Relaxed structures from a DFT study of cleavage through a sheet of Al on Si sites in the (111) plane of Si (Fd-3m); 1.95 Al per nm² or 1 per 4 primitive cells of the plane, neutral cell, cut between atomic planes 2.36 Å apart

They can include metastable forms, forms that only their symmetry keeps from distorting, and reference structures, such as a clean host or a free molecule. Many lattices were held, and may come from another functional. Learned potentials proposed many of the starting structures, and made any amorphous part.

A slab (12 Si atoms), relaxed in r2SCAN with the first 4 atoms held:
12
Lattice="3.8467 0 0 1.9233 3.3313 0 0 0 29" pbc="T T F"
Si 0 0 12.532
Si 1.923 1.11 13.317
Si 1.923 1.11 15.672
Si 3.847 2.221 16.458
Si 1.923 1.11 6.418
Si 3.847 2.221 7.029
Si 3.847 2.221 9.406
Si 0 0 10.172
Si 3.847 2.221 18.818
Si 0 0 19.583
Si 0 0 21.96
Si 1.923 1.11 22.571

A slab (12 Si atoms, net moment 2 μB), relaxed in r2SCAN with the first 4 atoms held:
12
Lattice="3.8467 0 0 1.9233 3.3313 0 0 0 29" pbc="T T F"
Si 0 0.001 12.532
Si 1.924 1.111 13.317
Si 1.924 1.111 15.673
Si 3.847 2.221 16.458
Si 1.924 1.111 6.328
Si 3.847 2.221 7.021
Si 3.847 2.221 9.398
Si 0 0.001 10.175
Si 3.847 2.221 18.815
Si 0 0.001 19.591
Si 0 0.001 21.969
Si 1.924 1.111 22.661

A slab (48 Si atoms, net moment 8 μB), relaxed in r2SCAN with the first 16 atoms held:
48
Lattice="7.6933 0 0 3.8467 6.6626 0 0 0 29" pbc="T T F"
Si 0 0 12.532
Si 3.847 0 12.532
Si 1.923 3.331 12.532
Si 5.77 3.331 12.532
Si 1.923 1.11 13.317
Si 5.77 1.11 13.317
Si 3.847 4.442 13.317
Si 7.693 4.442 13.317
Si 1.923 1.11 15.672
Si 5.77 1.11 15.672
Si 3.847 4.442 15.672
Si 7.693 4.442 15.672
Si 3.847 2.221 16.458
Si 7.693 2.221 16.458
Si 5.77 5.552 16.458
Si 9.617 5.552 16.458
Si 1.923 1.11 6.333
Si 5.77 1.11 6.333
Si 3.847 4.442 6.333
Si 7.693 4.442 6.333
Si 3.847 2.221 7.023
Si 7.693 2.221 7.023
Si 5.77 5.552 7.023
Si 9.617 5.552 7.023
Si 3.847 2.221 9.4
Si 7.693 2.221 9.4
Si 5.77 5.552 9.4
Si 9.617 5.552 9.4
Si 0 0 10.174
Si 3.847 0 10.174
Si 1.923 3.331 10.174
Si 5.77 3.331 10.174
Si 3.847 2.221 18.815
Si 7.693 2.221 18.815
Si 5.77 5.552 18.815
Si 9.617 5.552 18.815
Si 0 0 19.589
Si 3.847 0 19.589
Si 1.923 3.331 19.589
Si 5.77 3.331 19.589
Si 0 0 21.966
Si 3.847 0 21.966
Si 1.923 3.331 21.966
Si 5.77 3.331 21.966
Si 1.923 1.11 22.656
Si 5.77 1.11 22.656
Si 3.847 4.442 22.656
Si 7.693 4.442 22.656

A slab (48 Si atoms), relaxed in r2SCAN with the first 16 atoms held:
48
Lattice="7.6933 0 0 3.8467 6.6626 0 0 0 29" pbc="T T F"
Si 3.845 0.002 12.532
Si 7.691 0.002 12.532
Si 5.768 3.333 12.532
Si 9.615 3.333 12.532
Si 1.921 1.113 13.317
Si 5.768 1.113 13.317
Si 3.845 4.444 13.317
Si 7.691 4.444 13.317
Si 1.921 1.113 15.673
Si 5.768 1.113 15.673
Si 3.845 4.444 15.673
Si 7.691 4.444 15.673
Si 3.845 2.223 16.458
Si 7.691 2.223 16.458
Si 5.768 5.554 16.458
Si 9.615 5.554 16.458
Si 7.691 1.143 5.841
Si 3.845 1.141 5.862
Si 1.92 0.017 6.336
Si 5.769 0.017 6.336
Si 5.769 4.503 7.119
Si 9.614 4.503 7.119
Si 3.845 3.117 7.169
Si 7.691 3.111 7.166
Si 5.768 5.481 9.337
Si 9.614 5.481 9.337
Si 3.845 2.285 9.402
Si 7.691 2.284 9.402
Si 3.845 6.653 10.077
Si 7.691 6.654 10.077
Si 1.921 3.317 10.25
Si 5.768 3.317 10.25
Si 5.768 5.569 18.739
Si 9.614 5.569 18.739
Si 3.845 2.234 18.913
Si 7.691 2.234 18.913
Si 3.845 6.603 19.589
Si 7.691 6.603 19.588
Si 5.768 3.405 19.653
Si 9.615 3.405 19.653
Si 3.845 5.772 21.823
Si 7.691 5.773 21.822
Si 5.768 4.383 21.871
Si 9.615 4.383 21.871
Si 1.922 2.207 22.656
Si 5.767 2.207 22.656
Si 3.845 1.08 23.141
Si 7.691 1.081 23.137

A slab (1 Al and 47 Si atoms), relaxed in r2SCAN with the first 16 atoms held:
48
Lattice="7.6933 0 0 3.8467 6.6626 0 0 0 29" pbc="T T F"
Si 0 0 12.532
Si 3.847 0 12.532
Si 1.923 3.331 12.532
Si 5.77 3.331 12.532
Si 1.923 1.11 13.317
Si 5.77 1.11 13.317
Si 3.847 4.442 13.317
Si 7.693 4.442 13.317
Si 1.923 1.11 15.672
Si 5.77 1.11 15.672
Si 3.847 4.442 15.672
Si 7.693 4.442 15.672
Si 3.847 2.221 16.458
Si 7.693 2.221 16.458
Si 5.77 5.552 16.458
Si 9.617 5.552 16.458
Si 3.847 1.141 5.856
Si 7.693 1.141 5.856
Si 1.923 0.012 6.332
Si 5.77 0.012 6.332
Si 5.77 4.501 7.118
Si 9.617 4.501 7.118
Si 3.847 3.113 7.168
Si 7.693 3.113 7.169
Si 5.77 5.481 9.335
Si 9.616 5.481 9.335
Si 3.847 2.283 9.402
Si 7.693 2.283 9.403
Si 3.847 6.652 10.077
Si 7.693 6.652 10.077
Si 1.924 3.317 10.25
Si 5.769 3.317 10.25
Si 5.766 5.562 18.746
Si 9.62 5.562 18.746
Si 3.847 2.212 18.907
Si 7.693 2.206 18.894
Si 5.777 3.386 19.604
Si 9.61 3.386 19.602
Si 3.847 6.585 19.625
Si 7.693 6.577 19.633
Si 5.741 4.213 21.825
Si 9.646 4.22 21.821
Si 3.849 5.607 21.833
Si 7.692 5.563 21.862
Si 3.853 1.125 22.517
Al 7.684 1.079 22.919
Si 2.022 2.295 23.125
Si 5.665 2.306 23.164

A slab (1 Al and 47 Si atoms), relaxed in r2SCAN with the first 16 atoms held:
48
Lattice="7.6933 0 0 3.8467 6.6626 0 0 0 29" pbc="T T F"
Si 0 0 12.532
Si 3.847 0 12.532
Si 1.923 3.331 12.532
Si 5.77 3.331 12.532
Si 1.923 1.11 13.317
Si 5.77 1.11 13.317
Si 3.847 4.442 13.317
Si 7.693 4.442 13.317
Si 1.923 1.11 15.672
Si 5.77 1.11 15.672
Si 3.847 4.442 15.672
Si 7.693 4.442 15.672
Si 3.847 2.221 16.458
Si 7.693 2.221 16.458
Si 5.77 5.552 16.458
Si 9.617 5.552 16.458
Si 3.847 1.148 5.849
Si 7.693 1.148 5.849
Si 1.923 0.026 6.338
Si 5.77 0.025 6.338
Si 5.77 4.51 7.121
Si 9.617 4.509 7.12
Si 3.847 3.118 7.169
Si 7.693 3.118 7.169
Si 5.77 5.482 9.338
Si 9.617 5.482 9.338
Si 3.847 2.285 9.402
Si 7.693 2.285 9.402
Si 3.846 6.654 10.077
Si 7.694 6.654 10.077
Si 1.923 3.318 10.25
Si 5.77 3.318 10.25
Si 3.85 2.211 18.81
Si 7.69 2.211 18.81
Si 5.77 5.565 18.835
Si 9.617 5.551 18.805
Si 5.77 3.337 19.571
Si 9.617 3.335 19.568
Si 7.711 6.654 19.627
Si 11.523 6.654 19.627
Si 4.054 0.14 22.01
Si 7.486 0.14 22.01
Si 5.77 3.259 21.955
Si 9.617 3.422 21.973
Si 3.876 4.551 22.204
Si 7.664 4.551 22.204
Al 1.923 1.081 22.308
Si 5.77 1.219 23.18

A slab (1 Al and 47 Si atoms), relaxed in r2SCAN with the first 16 atoms held:
48
Lattice="7.6933 0 0 3.8467 6.6626 0 0 0 29" pbc="T T F"
Si 3.844 0 12.532
Si 7.69 0 12.532
Si 5.767 3.331 12.532
Si 9.614 3.331 12.532
Si 1.92 1.11 13.317
Si 5.767 1.11 13.317
Si 3.844 4.442 13.317
Si 7.69 4.442 13.317
Si 1.92 1.11 15.672
Si 5.767 1.11 15.672
Si 3.844 4.442 15.672
Si 7.69 4.442 15.672
Si 3.844 2.221 16.458
Si 7.69 2.221 16.458
Si 5.767 5.552 16.458
Si 9.614 5.552 16.458
Si 3.844 1.146 5.849
Si 7.69 1.146 5.847
Si 1.92 0.025 6.342
Si 5.767 0.025 6.342
Si 5.767 4.508 7.121
Si 9.614 4.508 7.121
Si 3.844 3.116 7.169
Si 7.69 3.116 7.168
Si 5.767 5.481 9.339
Si 9.614 5.481 9.339
Si 3.844 2.283 9.403
Si 7.69 2.283 9.402
Si 3.844 6.653 10.078
Si 7.69 6.653 10.077
Si 1.92 3.316 10.25
Si 5.767 3.316 10.25
Si 3.844 2.237 18.836
Si 7.69 2.222 18.805
Si 5.771 5.549 18.81
Si 9.609 5.549 18.81
Si 3.844 0.011 19.58
Si 7.69 0.006 19.572
Si 5.784 3.33 19.619
Si 9.597 3.33 19.619
Si 7.69 0.066 21.98
Si 5.975 3.448 22.001
Si 9.405 3.448 22.001
Si 7.69 6.569 21.969
Si 1.95 1.197 22.212
Si 5.737 1.197 22.212
Al 3.844 4.386 22.304
Si 7.69 4.522 23.181

A slab (1 Al and 47 Si atoms), relaxed in r2SCAN with the first 16 atoms held:
48
Lattice="7.6933 0 0 3.8467 6.6626 0 0 0 29" pbc="T T F"
Si 0 0 12.532
Si 3.847 0 12.532
Si 1.923 3.331 12.532
Si 5.77 3.331 12.532
Si 1.923 1.11 13.317
Si 5.77 1.11 13.317
Si 3.847 4.442 13.317
Si 7.693 4.442 13.317
Si 1.923 1.11 15.672
Si 5.77 1.11 15.672
Si 3.847 4.442 15.672
Si 7.693 4.442 15.672
Si 3.847 2.221 16.458
Si 7.693 2.221 16.458
Si 5.77 5.552 16.458
Si 9.617 5.552 16.458
Si 3.847 1.142 5.855
Si 7.693 1.142 5.856
Si 1.924 0.014 6.335
Si 5.77 0.014 6.333
Si 5.77 4.501 7.119
Si 9.617 4.502 7.117
Si 3.846 3.114 7.168
Si 7.694 3.114 7.169
Si 5.77 5.482 9.336
Si 9.617 5.483 9.335
Si 3.847 2.283 9.402
Si 7.693 2.283 9.403
Si 3.846 6.653 10.078
Si 7.694 6.653 10.077
Si 1.924 3.318 10.249
Si 5.769 3.317 10.249
Si 3.838 2.22 18.747
Si 9.611 5.547 18.746
Si 7.707 2.229 18.894
Si 5.778 5.558 18.906
Si 3.921 0.044 19.633
Si 5.727 3.3 19.603
Si 1.991 3.372 19.624
Si 11.49 6.642 19.604
Si 4.992 2.915 21.824
Si 2.842 3.861 21.832
Si 10.787 6.196 21.823
Si 4.797 0.55 21.86
Si 6.719 6.1 22.52
Al 8.684 2.796 22.915
Si 0.945 0.431 23.137
Si 6.613 3.934 23.149

A slab (1 Al and 47 Si atoms, net moment 1 μB), relaxed in r2SCAN with the first 16 atoms held:
48
Lattice="7.6933 0 0 3.8467 6.6626 0 0 0 29" pbc="T T F"
Si 0 0 12.532
Si 3.847 0 12.532
Si 1.923 3.331 12.532
Si 5.77 3.331 12.532
Si 1.923 1.11 13.317
Si 5.77 1.11 13.317
Si 3.847 4.442 13.317
Si 7.693 4.442 13.317
Si 1.923 1.11 15.672
Si 5.77 1.11 15.672
Si 3.847 4.442 15.672
Si 7.693 4.442 15.672
Si 3.847 2.221 16.458
Si 7.693 2.221 16.458
Si 5.77 5.552 16.458
Si 9.617 5.552 16.458
Si 3.847 1.145 5.85
Si 7.693 1.145 5.85
Si 1.923 0.021 6.337
Si 5.77 0.021 6.337
Si 5.77 4.506 7.119
Si 9.617 4.506 7.119
Si 3.847 3.115 7.168
Si 7.693 3.115 7.168
Si 5.77 5.482 9.337
Si 9.617 5.482 9.336
Si 3.847 2.284 9.402
Si 7.693 2.284 9.402
Si 3.846 6.653 10.077
Si 7.694 6.653 10.077
Si 1.923 3.318 10.25
Si 5.77 3.318 10.25
Si 3.847 2.211 18.811
Si 7.693 2.211 18.811
Si 5.77 5.559 18.833
Si 9.617 5.552 18.804
Si 5.77 3.329 19.573
Si 9.617 3.335 19.586
Si 7.708 6.657 19.617
Si 11.525 6.657 19.617
Si 4.053 0.093 21.998
Si 7.487 0.093 21.998
Si 5.77 3.225 21.952
Si 9.617 3.38 22.001
Al 1.923 1.035 22.316
Si 3.874 4.507 22.29
Si 7.666 4.507 22.29
Si 5.77 1.178 23.162

A slab (1 Al and 47 Si atoms, net moment 1 μB), relaxed in r2SCAN with the first 16 atoms held:
48
Lattice="7.6933 0 0 3.8467 6.6626 0 0 0 29" pbc="T T F"
Si 3.844 0 12.532
Si 7.69 0 12.532
Si 5.767 3.331 12.532
Si 9.614 3.331 12.532
Si 1.92 1.11 13.317
Si 5.767 1.11 13.317
Si 3.844 4.442 13.317
Si 7.69 4.442 13.317
Si 1.92 1.11 15.672
Si 5.767 1.11 15.672
Si 3.844 4.442 15.672
Si 7.69 4.442 15.672
Si 3.844 2.221 16.458
Si 7.69 2.221 16.458
Si 5.767 5.552 16.458
Si 9.614 5.552 16.458
Si 3.844 1.146 5.851
Si 7.69 1.146 5.85
Si 1.92 0.021 6.338
Si 5.767 0.021 6.338
Si 5.767 4.506 7.12
Si 9.614 4.506 7.12
Si 3.844 3.116 7.169
Si 7.69 3.116 7.168
Si 5.767 5.482 9.337
Si 9.614 5.482 9.337
Si 3.844 2.284 9.403
Si 7.69 2.284 9.402
Si 3.844 6.654 10.077
Si 7.69 6.653 10.077
Si 1.92 3.318 10.25
Si 5.767 3.318 10.25
Si 3.844 2.227 18.833
Si 7.69 2.22 18.805
Si 5.767 5.544 18.81
Si 9.613 5.544 18.81
Si 7.69 0.004 19.588
Si 5.782 3.327 19.614
Si 9.599 3.327 19.614
Si 7.69 6.66 19.575
Si 7.69 0.042 22.005
Si 5.974 3.419 21.994
Si 9.407 3.419 21.994
Si 7.69 6.552 21.955
Si 1.948 1.171 22.288
Si 5.74 1.171 22.288
Al 3.844 4.359 22.314
Si 7.69 4.503 23.162

A slab (1 Al and 47 Si atoms, net moment 0.9 μB), relaxed in r2SCAN with the first 16 atoms held:
48
Lattice="7.6933 0 0 3.8467 6.6626 0 0 0 29" pbc="T T F"
Si 0 0 12.532
Si 3.847 0 12.532
Si 1.923 3.331 12.532
Si 5.77 3.331 12.532
Si 1.923 1.11 13.317
Si 5.77 1.11 13.317
Si 3.847 4.442 13.317
Si 7.693 4.442 13.317
Si 1.923 1.11 15.672
Si 5.77 1.11 15.672
Si 3.847 4.442 15.672
Si 7.693 4.442 15.672
Si 3.847 2.221 16.458
Si 7.693 2.221 16.458
Si 5.77 5.552 16.458
Si 9.617 5.552 16.458
Si 3.847 1.14 5.852
Si 7.694 1.14 5.853
Si 1.924 0.014 6.339
Si 5.77 0.014 6.338
Si 5.77 4.5 7.119
Si 9.617 4.5 7.117
Si 3.847 3.112 7.168
Si 7.694 3.112 7.169
Si 5.77 5.482 9.336
Si 9.617 5.483 9.334
Si 3.847 2.283 9.403
Si 7.693 2.283 9.404
Si 3.847 6.653 10.078
Si 7.694 6.653 10.077
Si 1.924 3.318 10.249
Si 5.769 3.317 10.25
Si 3.84 2.219 18.746
Si 9.61 5.548 18.746
Si 7.703 2.227 18.893
Si 5.777 5.557 18.909
Si 3.92 0.043 19.629
Si 5.726 3.298 19.61
Si 1.989 3.37 19.617
Si 11.488 6.643 19.608
Si 4.988 2.902 21.831
Si 2.847 3.863 21.829
Si 10.77 6.199 21.826
Si 4.768 0.535 21.858
Si 6.713 6.087 22.632
Al 8.685 2.803 22.89
Si 0.93 0.442 23.134
Si 6.607 3.915 23.173

A slab (1 Al and 47 Si atoms, net moment 1 μB), relaxed in r2SCAN with the first 16 atoms held:
48
Lattice="7.6933 0 0 3.8467 6.6626 0 0 0 29" pbc="T T F"
Si 0 0 12.532
Si 3.847 0 12.532
Si 1.923 3.331 12.532
Si 5.77 3.331 12.532
Si 1.923 1.11 13.317
Si 5.77 1.11 13.317
Si 3.847 4.442 13.317
Si 7.693 4.442 13.317
Si 1.923 1.11 15.672
Si 5.77 1.11 15.672
Si 3.847 4.442 15.672
Si 7.693 4.442 15.672
Si 3.847 2.221 16.458
Si 7.693 2.221 16.458
Si 5.77 5.552 16.458
Si 9.617 5.552 16.458
Si 3.845 1.141 5.851
Si 7.692 1.142 5.852
Si 1.922 0.015 6.336
Si 5.769 0.015 6.335
Si 5.769 4.501 7.118
Si 9.615 4.502 7.118
Si 3.845 3.112 7.168
Si 7.692 3.113 7.169
Si 5.769 5.482 9.335
Si 9.616 5.481 9.335
Si 3.846 2.283 9.403
Si 7.692 2.284 9.404
Si 3.846 6.652 10.077
Si 7.692 6.652 10.077
Si 1.923 3.317 10.25
Si 5.769 3.318 10.25
Si 5.769 5.555 18.749
Si 9.618 5.568 18.745
Si 3.854 2.217 18.907
Si 7.69 2.204 18.892
Si 5.783 3.388 19.627
Si 9.608 3.385 19.585
Si 3.851 6.582 19.624
Si 7.689 6.584 19.63
Si 9.637 4.27 21.794
Si 3.872 5.581 21.834
Si 5.755 4.164 21.867
Si 7.678 5.595 21.861
Si 3.962 1.133 22.637
Al 7.574 1.072 22.847
Si 1.977 2.205 22.8
Si 5.669 2.379 23.427

A periodic cell of the crystal with a sheet of the guest (AlSi47), relaxed in r2SCAN with its height free:
{"group": "P3m1", "cell": {"a": 7.693, "c": 18.912}, "sites": [["Al", "1a", 0, 0, 0.0611], ["Si", "1a", 0, 0, 0.4381], ["Si", "1a", 0, 0, 0.5629], ["Si", "1a", 0, 0, 0.9333], ["Si", "1b", "1/3", "2/3", 0.2745], ["Si", "1b", "1/3", "2/3", 0.3982], ["Si", "1b", "1/3", "2/3", 0.7712], ["Si", "1b", "1/3", "2/3", 0.8962], ["Si", "1c", "2/3", "1/3", 0.1047], ["Si", "1c", "2/3", "1/3", 0.2296], ["Si", "1c", "2/3", "1/3", 0.6037], ["Si", "1c", "2/3", "1/3", 0.7276], ["Si", "3d", 0, 0.5, 0.563], ["Si", "3d", 0.0013, 0.5006, 0.0631], ["Si", "3d", 0.1667, 0.3333, 0.7295], ["Si", "3d", 0.1667, 0.3334, 0.6046], ["Si", "3d", 0.1681, 0.3361, 0.2306], ["Si", "3d", 0.1699, 0.3398, 0.1067], ["Si", "3d", 0.3334, 0.1667, 0.2716], ["Si", "3d", 0.3335, 0.1667, 0.3964], ["Si", "3d", 0.3341, 0.1671, 0.8946], ["Si", "3d", 0.3356, 0.1678, 0.7702], ["Si", "3d", 0.5002, 0.0003, 0.9378], ["Si", "3d", 0.5002, 0.0005, 0.4385]]}
